Relaxed surfaces of NbTi5Te2 (P-4m2)

Miller indices refer to the conventional cell with roughly a = 5.2 Å, c = 5.2 Å. A slab's termination, or an adsorbate's site, needn't be the most stable one. Unless it was free, the lattice is the bulk crystal's, which may come from another functional.

A (110) slab (3 Nb, 6 Te and 15 Ti atoms), relaxed in r2SCAN+rVV10 with the first 8 atoms held:
24
Lattice="5.1699 0 0 0 7.3282 0 0 0 24.8493" pbc="T T F"
Ti 1.262 2.755 11.054
Ti 3.908 4.573 11.054
Nb 0 0 11.963
Ti 2.585 0 11.963
Ti 3.908 2.755 12.872
Ti 1.262 4.573 12.872
Te 1.337 1.832 13.795
Te 3.833 5.496 13.795
Ti 3.871 1.211 7.479
Ti 1.299 6.117 7.479
Ti 2.585 3.664 8.326
Nb 0 3.664 8.457
Ti 1.231 0.882 9.06
Ti 3.939 6.446 9.06
Te 3.822 1.809 10.186
Te 1.348 5.519 10.186
Ti 3.92 0.84 14.717
Ti 1.25 6.488 14.717
Nb 0 3.664 15.552
Ti 2.585 3.664 15.618
Ti 1.269 1.102 16.519
Ti 3.901 6.226 16.519
Te 3.859 1.755 17.409
Te 1.311 5.573 17.409

A (110) slab (6 Nb, 12 Te and 30 Ti atoms), relaxed in r2SCAN+rVV10 with the first 20 atoms held:
48
Lattice="5.1699 0 0 0 14.6563 0 0 0 25.7722" pbc="T T F"
Te 3.833 1.832 11.054
Te 1.337 5.496 11.054
Te 3.833 9.16 11.054
Te 1.337 12.824 11.054
Ti 1.262 2.755 11.977
Ti 3.908 4.573 11.977
Ti 1.262 10.083 11.977
Ti 3.908 11.901 11.977
Nb 0 0 12.886
Ti 2.585 0 12.886
Nb 0 7.328 12.886
Ti 2.585 7.328 12.886
Ti 3.908 2.755 13.795
Ti 1.262 4.573 13.795
Ti 3.908 10.083 13.795
Ti 1.262 11.901 13.795
Te 1.337 1.832 14.718
Te 3.833 5.496 14.718
Te 1.337 9.16 14.718
Te 3.833 12.824 14.718
Te 1.263 9.084 7.383
Te 3.88 12.882 7.37
Ti 3.882 1.156 8.349
Ti 1.292 13.503 8.346
Ti 1.248 6.175 8.356
Ti 3.85 8.464 8.352
Ti 2.607 3.671 9.185
Ti 2.578 10.988 9.208
Nb 0.034 3.641 9.314
Nb 5.164 10.995 9.302
Ti 1.238 0.939 9.974
Ti 3.928 6.412 10.014
Ti 3.925 13.832 10.047
Ti 1.253 8.148 10.071
Ti 3.916 0.838 15.647
Ti 1.256 13.814 15.65
Ti 1.237 6.476 15.803
Ti 3.928 8.187 15.804
Nb 5.128 3.654 16.442
Nb 0.047 11.005 16.45
Ti 2.536 3.7 16.554
Ti 2.637 10.956 16.565
Ti 1.275 1.118 17.439
Ti 3.896 6.124 17.4
Ti 1.255 8.544 17.403
Ti 3.896 13.538 17.439
Te 3.87 1.764 18.338
Te 1.301 12.896 18.345

A (101) slab (3 Nb, 6 Te and 15 Ti atoms), relaxed in r2SCAN+rVV10 with the first 8 atoms held:
24
Lattice="5.1818 0 0 0 7.3197 0 0 0 24.9044" pbc="T T F"
Ti 2.591 1.798 11.05
Nb 0 7.303 11.078
Ti 1.305 4.577 12.015
Ti 3.877 4.577 12.015
Ti 0 1.809 12.908
Ti 2.591 7.27 12.894
Te 2.591 2.69 13.792
Te 0 6.413 13.854
Nb 0 3.324 7.55
Ti 2.591 5.767 7.49
Ti 1.274 0.94 8.461
Ti 3.908 0.94 8.461
Ti 0 5.424 9.02
Ti 2.591 3.649 9.053
Te 2.591 6.345 10.187
Te 0 2.789 10.271
Ti 2.591 5.37 14.745
Nb 0 3.713 14.794
Ti 1.304 0.9 15.619
Ti 3.878 0.9 15.619
Ti 2.591 3.4 16.55
Ti 0 5.594 16.574
Te 2.591 6.319 17.41
Te 0 2.705 17.489

A (001) slab (6 Nb, 12 Te and 30 Ti atoms), relaxed in r2SCAN+rVV10:
48
Lattice="7.3282 0 0 0 7.3282 0 0 0 30.2896" pbc="T T F"
Ti 0 0 7.565
Te 1.867 1.867 8.531
Te 5.462 5.462 8.531
Ti 4.642 0.955 8.855
Ti 6.373 2.686 8.855
Ti 0.955 4.642 8.855
Ti 2.686 6.373 8.855
Nb 3.664 3.664 9.768
Nb 0 0 9.944
Ti 2.771 0.913 11.226
Ti 0.913 2.771 11.226
Ti 6.415 4.557 11.226
Ti 4.557 6.415 11.226
Te 5.477 1.851 11.376
Te 1.851 5.477 11.376
Ti 3.664 3.664 12.548
Ti 0 0 12.557
Te 1.833 1.833 13.795
Te 5.495 5.495 13.795
Ti 4.569 0.91 13.882
Ti 6.418 2.759 13.882
Ti 0.91 4.569 13.882
Ti 2.759 6.418 13.882
Nb 0 0 15.148
Nb 3.664 3.664 15.142
Ti 2.754 0.905 16.407
Ti 0.905 2.754 16.407
Ti 6.423 4.574 16.407
Ti 4.574 6.423 16.407
Te 5.497 1.831 16.495
Te 1.831 5.497 16.495
Ti 0 0 17.742
Ti 3.664 3.664 17.733
Te 1.813 1.813 18.914
Te 5.515 5.515 18.914
Ti 4.577 0.893 19.064
Ti 6.435 2.751 19.064
Ti 0.893 4.577 19.064
Ti 2.751 6.435 19.064
Nb 3.664 3.664 20.346
Nb 0 0 20.522
Ti 2.709 0.978 21.435
Ti 0.978 2.709 21.435
Ti 6.35 4.619 21.435
Ti 4.619 6.35 21.435
Te 5.531 1.797 21.759
Te 1.797 5.531 21.759
Ti 3.664 3.664 22.725

A (211) slab (5 Nb, 10 Te and 25 Ti atoms), relaxed in r2SCAN+rVV10 with the first 12 atoms held:
40
Lattice="7.3197 0 0 0.0168 8.9682 0 0 0 24.3044" pbc="T T F"
Ti 5.494 4.488 10.562
Ti 3.701 8.96 10.57
Nb 7.32 2.994 11.619
Ti 1.853 7.455 11.636
Ti 6.377 0.017 12.128
Te 4.541 2.273 12.13
Ti 2.726 4.512 12.143
Te 4.612 6.706 12.166
Ti 1.826 1.5 12.677
Ti 0.033 5.973 12.685
Nb 3.651 0.007 13.734
Ti 5.504 4.468 13.75
Nb 7.154 0.274 7.632
Ti 1.977 4.73 7.598
Ti 2.442 1.271 7.904
Te 4.674 3.632 7.927
Ti 6.648 5.744 7.907
Te 4.468 8.155 7.89
Ti 1.645 7.481 8.489
Ti 0.213 2.961 8.551
Nb 3.626 5.933 9.537
Ti 5.554 1.429 9.557
Ti 2.708 2.957 9.931
Ti 6.444 7.483 9.911
Te 0.9 5.257 10.111
Te 0.951 0.707 10.155
Te 0.957 3.745 14.189
Te 0.862 8.287 14.153
Ti 6.402 1.577 14.339
Ti 2.701 6.048 14.351
Ti 3.64 3.054 14.726
Ti 5.525 7.556 14.771
Ti 1.628 1.525 15.784
Nb 0.245 6 15.804
Te 4.496 0.896 16.414
Ti 6.661 3.24 16.381
Te 4.65 5.336 16.358
Ti 2.459 7.782 16.365
Ti 1.944 4.266 16.732
Ti 7.201 8.791 16.722

A (112) slab (5 Nb, 10 Te and 25 Ti atoms), relaxed in r2SCAN+rVV10:
40
Lattice="7.3282 0 0 0 8.9682 0 0 0 24.3426" pbc="T T F"
Ti 6.547 6.183 7.617
Ti 4.459 1.723 7.658
Te 1.731 0.582 7.887
Te 1.923 5.113 7.944
Nb 7.035 2.708 7.969
Ti 3.945 7.211 7.955
Ti 4.771 4.438 8.57
Ti 6.216 8.947 8.576
Ti 2.761 2.903 9.562
Ti 0.89 7.386 9.599
Nb 3.686 8.885 9.945
Ti 7.311 4.392 9.967
Te 5.455 2.227 10.222
Te 5.532 6.653 10.153
Ti 0.846 1.484 10.504
Ti 2.799 5.977 10.567
Ti 6.454 8.923 11.616
Ti 4.56 4.457 11.661
Te 1.843 3.693 12.148
Ti 3.574 1.476 12.171
Nb 0.107 5.96 12.171
Te 1.843 8.228 12.194
Ti 6.454 2.998 12.726
Ti 4.56 7.464 12.681
Ti 0.846 1.468 13.839
Ti 2.799 5.944 13.776
Te 5.455 0.726 14.121
Te 5.532 5.268 14.19
Nb 3.686 3.036 14.398
Ti 7.311 7.529 14.376
Ti 0.89 4.535 14.744
Ti 2.761 0.049 14.781
Ti 6.216 2.974 15.767
Ti 4.771 7.483 15.773
Nb 7.035 0.245 16.373
Ti 3.945 4.71 16.388
Te 1.923 6.808 16.399
Te 1.731 2.37 16.456
Ti 4.459 1.23 16.684
Ti 6.547 5.738 16.726

A (100) slab (3 Nb, 6 Te and 15 Ti atoms), relaxed in r2SCAN+rVV10 with the first 8 atoms held:
24
Lattice="5.1699 0 0 0 5.1818 0 0 0 29.0396" pbc="T T F"
Te 1.337 0 12.572
Ti 3.908 1.305 12.572
Ti 3.908 3.877 12.572
Ti 1.262 2.591 13.857
Nb 0 0 15.163
Ti 2.585 0 15.163
Te 3.833 2.591 15.163
Ti 1.262 2.591 16.468
Te 1.509 0 7.286
Ti 4.09 1.323 7.64
Ti 4.09 3.858 7.64
Ti 1.432 2.591 8.449
Nb 0.025 0 9.904
Ti 2.628 0 9.977
Te 3.813 2.591 10.094
Ti 1.259 2.591 11.234
Te 1.346 0 17.718
Ti 3.916 1.298 17.762
Ti 3.916 3.884 17.762
Ti 1.278 2.591 19.095
Nb 0.094 0 20.291
Ti 2.542 0 20.276
Te 3.844 2.591 20.335
Ti 1.212 2.591 21.563

A (111) slab (8 Nb, 16 Te and 40 Ti atoms), relaxed in r2SCAN+rVV10:
64
Lattice="7.3282 0 0 0 12.6733 0 0 0 26.7616" pbc="T T F"
Ti 6.101 0.617 7.597
Nb 3.968 2.388 7.615
Ti 6.55 3.327 7.615
Te 1.91 4.416 8.141
Te 5.518 10.508 8.179
Ti 3.673 0.136 8.942
Ti 0.871 1.501 8.914
Ti 4.765 4.71 8.981
Ti 7.071 6.504 8.953
Ti 4.461 7.67 8.962
Ti 1.121 11.176 8.974
Te 1.75 8.447 9.661
Te 5.551 2.07 9.878
Ti 2.812 2.663 10.312
Nb 7.318 4.32 10.318
Ti 6.299 8.926 10.411
Nb 3.602 10.621 10.4
Ti 6.487 12.122 10.362
Ti 2.798 5.833 10.467
Te 1.844 0.092 11.195
Te 5.478 6.357 11.216
Ti 3.642 8.467 11.812
Ti 0.859 10.121 11.814
Ti 4.572 0.478 11.94
Ti 0.061 2.133 11.938
Ti 4.544 3.751 11.909
Ti 0.861 6.845 11.86
Te 1.837 4.212 12.656
Te 5.46 10.531 12.682
Ti 2.786 1.614 13.411
Ti 6.451 4.762 13.351
Nb 3.61 6.384 13.39
Ti 6.406 7.944 13.4
Ti 2.742 11.105 13.362
Nb 7.275 12.664 13.372
Te 5.501 2.164 14.106
Te 1.796 8.517 14.079
Ti 3.725 4.242 14.823
Ti 0.908 5.897 14.822
Ti 0.88 2.624 14.853
Ti 4.524 8.928 14.947
Ti 7.306 10.582 14.95
Ti 4.525 12.204 14.901
Te 1.814 0.019 15.546
Te 5.508 6.284 15.567
Ti 6.462 0.543 16.294
Nb 3.654 2.055 16.443
Ti 6.476 3.713 16.449
Ti 2.823 6.927 16.4
Nb 7.266 8.427 16.362
Ti 2.635 10.123 16.35
Te 1.887 4.306 16.883
Te 5.414 10.601 17.101
Ti 1.101 1.666 17.78
Ti 4.535 4.875 17.848
Ti 0.009 6.24 17.819
Ti 4.785 7.873 17.788
Ti 0.797 11.379 17.8
Ti 3.407 12.544 17.808
Te 5.575 1.96 18.621
Te 1.854 8.54 18.583
Ti 2.886 3.048 19.146
Nb 0.304 3.987 19.147
Ti 2.437 5.758 19.165

A (102) slab (5 Nb, 10 Te and 25 Ti atoms), relaxed in r2SCAN+rVV10 with the first 16 atoms held:
40
Lattice="5.1818 0 0 0 11.5815 0 0 0 25.7443" pbc="T T F"
Te 2.591 8.656 10.82
Ti 2.591 1.703 11.415
Ti 0 3.462 12.016
Ti 1.305 6.371 12.043
Ti 3.877 6.371 12.043
Nb 0 9.252 12.016
Te 0 0.586 12.056
Ti 2.591 10.984 12.563
Te 2.591 4.019 13.133
Ti 2.591 8.648 13.728
Nb 0 4.616 14.329
Ti 0 10.406 14.329
Ti 1.305 1.734 14.357
Ti 3.877 1.734 14.357
Te 0 7.531 14.369
Ti 2.591 6.347 14.876
Te 0 9.897 7.292
Nb 0 6.653 7.404
Ti 0 1.18 7.502
Ti 1.204 4.113 7.595
Ti 3.978 4.113 7.595
Ti 2.591 8.909 8.049
Te 2.591 1.717 8.523
Ti 2.591 6.396 8.925
Ti 0 8.125 9.546
Nb 0 2.347 9.636
Ti 1.299 11.002 9.717
Ti 3.883 11.002 9.717
Te 0 5.292 9.837
Ti 2.591 4.06 10.247
Te 2.591 10.967 15.332
Ti 2.591 4.021 15.989
Ti 1.286 8.748 16.558
Ti 3.896 8.748 16.558
Te 0 2.918 16.736
Ti 0 5.972 16.66
Nb 0 11.535 16.819
Ti 2.591 1.496 17.074
Te 2.591 6.411 17.734
Ti 2.591 10.704 18.074

A (210) slab (5 Nb, 10 Te and 25 Ti atoms), relaxed in r2SCAN+rVV10 with the first 16 atoms held:
40
Lattice="5.1699 0 0 0 11.5868 0 0 0 25.7918" pbc="T T F"
Te 3.833 6.952 10.875
Ti 3.908 0.009 11.45
Ti 1.262 1.734 12.025
Nb 0 4.635 12.033
Ti 2.585 4.635 12.033
Ti 1.262 7.536 12.042
Te 1.337 10.428 12.033
Ti 3.908 9.261 12.617
Te 3.833 2.317 13.192
Ti 3.908 6.961 13.767
Ti 1.262 8.686 14.342
Nb 0 0 14.351
Ti 2.585 0 14.351
Ti 1.262 2.901 14.36
Te 1.337 5.793 14.351
Ti 3.908 4.626 14.934
Te 1.319 8.121 7.297
Ti 1.257 4.916 7.399
Ti 2.464 2.341 7.488
Ti 1.132 11.021 7.476
Nb 0.07 2.303 7.58
Ti 3.901 7.177 8.091
Te 3.762 0.001 8.587
Ti 3.917 4.679 8.991
Ti 1.274 6.349 9.592
Ti 1.221 0.637 9.667
Ti 2.588 9.247 9.702
Nb 5.164 9.3 9.698
Te 1.351 3.513 9.799
Ti 3.902 2.311 10.288
Te 3.819 9.254 15.382
Ti 3.936 2.331 16.028
Nb 0.001 7.029 16.558
Te 1.35 1.215 16.717
Ti 1.312 4.305 16.715
Ti 2.559 7.017 16.65
Ti 1.255 9.838 16.822
Ti 3.927 11.396 17.065
Te 3.903 4.666 17.803
Ti 3.907 9.016 18.11

A (201) slab (5 Nb, 10 Te and 25 Ti atoms), relaxed in r2SCAN+rVV10 with the first 16 atoms held:
40
Lattice="5.1818 0 0 0 11.5655 0 0 0 25.796" pbc="T T F"
Ti 0 6.933 10.864
Ti 2.591 5.165 11.439
Te 2.591 8.049 11.424
Ti 2.591 10.957 11.421
Ti 1.305 2.333 11.457
Ti 3.877 2.333 11.457
Nb 0 9.244 12.023
Te 0 4.656 12.621
Ti 0 11.555 13.181
Te 2.591 1.105 13.74
Ti 2.591 4.013 13.737
Ti 1.305 6.955 13.773
Ti 3.877 6.955 13.773
Ti 2.591 9.787 13.755
Nb 0 2.3 14.339
Te 0 9.278 14.938
Nb 0 11.27 7.717
Te 0 7.027 7.991
Ti 0 2.116 8.672
Ti 2.591 0.516 8.961
Te 2.591 3.457 9.09
Ti 2.591 6.531 9.059
Ti 1.286 9.356 9.214
Ti 3.896 9.356 9.214
Nb 0 4.654 9.751
Te 0 0.046 10.432
Ti 0 4.594 15.546
Te 2.591 5.774 15.964
Ti 1.31 0.004 16.082
Ti 3.872 0.004 16.082
Ti 2.591 2.884 16.127
Ti 2.591 8.639 16.199
Nb 0 7.008 16.822
Te 0 2.278 17.25
Ti 0 9.441 17.727
Ti 1.388 4.614 18.209
Ti 3.794 4.614 18.209
Ti 2.591 1.703 18.307
Ti 2.591 7.169 18.377
Te 2.591 10.404 18.47

A (221) slab (6 Nb, 12 Te and 30 Ti atoms), relaxed in r2SCAN+rVV10 with the first 19 atoms held:
48
Lattice="7.3282 0 0 3.6641 10.9698 0 0 0 25.1298" pbc="T T F"
Te 5.496 1.777 10.833
Ti 6.419 4.535 10.831
Ti 8.237 10.015 10.844
Nb 3.664 8.522 11.279
Ti 2.755 1.539 11.727
Te 1.832 4.297 11.726
Ti 8.237 7.029 11.714
Ti 3.664 10.959 12.142
Ti 4.573 3.918 12.57
Te 5.496 6.65 12.559
Ti 6.419 9.408 12.557
Nb 7.328 2.425 13.006
Ti 4.573 0.932 13.441
Ti 2.755 6.412 13.454
Te 9.16 9.17 13.452
Ti 7.328 4.862 13.869
Te 1.832 0.553 14.286
Ti 2.755 3.311 14.284
Ti 4.573 8.791 14.297
Ti 1.279 0.377 7.596
Nb 7.045 9.588 8.036
Ti 6.13 2.718 8.318
Te 5.498 5.515 8.3
Ti 4.477 8.691 8.261
Ti 3.695 1.11 8.79
Te 9.146 7.861 9.115
Ti 10.163 10.813 9.066
Ti 8.387 5.055 9.154
Nb 3.653 3.583 9.625
Ti 0.865 2.2 9.891
Ti 6.31 7.721 9.94
Te 5.477 10.461 10.142
Ti 3.615 6.054 10.429
Nb 7.346 7.32 14.683
Te 5.499 3.031 15.062
Ti 6.493 0.32 15.21
Ti 4.639 5.707 15.171
Ti 7.289 9.738 15.587
Ti 8.16 2.574 16.029
Te 1.84 5.422 15.991
Ti 9.923 8.169 15.968
Nb 3.645 1.326 16.382
Ti 4.76 10.653 16.832
Ti 6.491 4.822 16.884
Te 5.428 7.856 16.868
Ti 3.879 3.74 17.179
Ti 6.093 2.125 17.6
Te 9.177 10.278 17.681

A (212) slab (6 Nb, 12 Te and 30 Ti atoms), relaxed in r2SCAN+rVV10 with the first 19 atoms held:
48
Lattice="7.3197 0 0 3.6514 10.9908 0 0 0 25.1459" pbc="T T F"
Ti 5.521 0.015 10.841
Te 4.558 2.743 10.897
Ti 3.701 5.506 10.854
Ti 6.394 9.472 11.323
Nb 7.337 2.449 11.731
Te 8.281 5.207 11.701
Ti 9.162 7.944 11.731
Ti 2.742 0.906 12.179
Ti 5.521 4.901 12.566
Te 4.558 7.629 12.623
Ti 3.701 10.392 12.579
Ti 2.742 3.367 13.048
Te 8.281 10.093 13.426
Ti 5.511 1.839 13.456
Nb 7.337 7.335 13.456
Ti 2.742 5.792 13.904
Te 0.907 1.524 14.348
Ti 7.369 4.287 14.305
Ti 5.521 9.787 14.292
Te 8.235 4.024 7.5
Ti 1.516 1.209 7.554
Ti 10.3 10.535 8.028
Te 4.655 6.444 8.307
Ti 5.567 9.507 8.283
Nb 3.902 3.655 8.357
Ti 6.388 2.065 8.805
Ti 3.625 0.764 9.111
Ti 9.094 6.134 9.154
Te 8.22 8.873 9.187
Ti 6.382 4.544 9.652
Ti 1.932 3.062 9.965
Nb 3.777 8.625 9.957
Te 0.974 0.362 10.092
Ti 6.435 7.014 10.53
Ti 10.021 8.271 14.713
Te 4.631 3.933 15.014
Ti 5.408 6.655 15.218
Nb 3.617 1.174 15.337
Ti 10.07 10.719 15.548
Ti 7.498 9.282 15.98
Ti 1.958 3.535 16.077
Te 8.21 6.454 16.071
Ti 6.482 2.267 16.379
Te 4.569 8.84 16.85
Ti 1.606 0.648 16.851
Nb 3.581 5.674 16.885
Ti 6.165 4.747 17.152
Ti 4.076 3.022 17.56
